Relaxed surfaces of CdSnBr4 (C2/m)

Miller indices refer to the conventional cell with roughly a = 15.7 Å, b = 4.2 Å, c = 7.4 Å, beta = 118.0°. A slab's termination, or an adsorbate's site, needn't be the most stable one. Unless it was free, the lattice is the bulk crystal's, which may come from another functional.

A (100) slab (8 Br, 2 Cd and 2 Sn atoms), relaxed in r2SCAN+rVV10:
12
Lattice="4.1082 0 0 0 7.2834 0 0 0 23.933" pbc="T T F"
Br 0 2.468 7.157
Br 2.054 6.419 7.248
Cd 0 0.236 8.821
Sn 2.054 3.868 8.802
Br 2.054 1.337 10.397
Br 0 5.259 10.439
Br 0 2.845 13.536
Br 2.054 6.207 13.494
Sn 0 0.314 15.131
Cd 2.054 3.946 15.112
Br 0 5.047 16.685
Br 2.054 1.714 16.776

A (201) slab (32 Br, 8 Cd and 8 Sn atoms), relaxed in r2SCAN+rVV10:
48
Lattice="8.2164 0 0 2.0541 12.5144 0 0 0 29.2077" pbc="T T F"
Br 2.058 5.959 7.146
Br 6.168 6.187 7.275
Sn 2.067 3.269 7.547
Br 4.008 9.058 8.78
Br 8.313 9.06 8.804
Cd 4.222 6.291 9.114
Cd 8.106 6.282 9.121
Br 4.03 3.537 9.311
Br 8.299 3.524 9.287
Br 2.074 12.405 10.847
Br 2.054 6.431 10.941
Sn 2.061 9.371 10.885
Br 6.146 12.471 10.861
Sn 6.154 9.496 10.958
Br 6.162 6.487 11.134
Br 6.199 2.83 12.44
Br 2.02 2.853 12.538
Cd 2.043 0.07 12.786
Cd 6.178 0.09 12.76
Br 8.13 9.843 13.019
Br 4.2 9.826 13.058
Br 8.214 6.165 14.512
Br 4.108 6.264 14.524
Sn 4.124 3.242 14.58
Sn 8.201 3.206 14.628
Br 8.217 0.184 14.684
Br 4.11 0.283 14.695
Br 1.962 9.137 16.149
Br 6.249 9.121 16.188
Cd 2.065 6.379 16.422
Cd 6.147 6.359 16.448
Br 2.089 3.596 16.669
Br 6.125 3.618 16.768
Br 8.217 12.477 18.074
Sn 8.225 9.467 18.25
Br 2.055 0.018 18.267
Br 8.232 6.493 18.346
Sn 4.102 9.592 18.323
Br 4.089 6.558 18.361
Br 4.025 2.925 19.921
Br 8.294 2.912 19.897
Cd 4.218 0.167 20.087
Cd 8.102 0.157 20.093
Br 2.155 9.905 20.428
Br 6.065 9.903 20.404
Sn 2.041 3.18 21.661
Br 6.156 0.262 21.932
Br 2.05 0.489 22.061

A (40-1) slab (16 Br, 4 Cd and 4 Sn atoms), relaxed in r2SCAN+rVV10 with the first 8 atoms held:
24
Lattice="4.1082 0 0 2.0541 12.7018 0 0 0 28.5606" pbc="T T F"
Br 2.054 5.233 12.246
Br 2.054 11.01 12.5
Cd 2.054 0.049 13.327
Br 4.108 1.789 14.153
Br 4.108 7.566 14.407
Sn 2.054 9.587 15.131
Br 4.108 11.608 15.855
Br 2.054 4.684 16.109
Br 2.054 7.242 7.172
Sn 4.108 9.424 7.804
Br 2.054 11.072 8.825
Br 4.108 4.466 8.899
Cd 2.054 6.226 9.662
Br 4.108 8.126 10.293
Br 2.054 1.167 10.772
Sn 4.108 3.166 11.529
Cd 4.108 6.447 16.939
Br 4.108 1.411 17.792
Br 2.054 8.168 17.758
Sn 2.054 3.325 18.759
Br 4.108 5.354 19.488
Br 4.108 10.952 19.793
Cd 2.054 12.653 20.099
Br 2.054 1.573 21.244
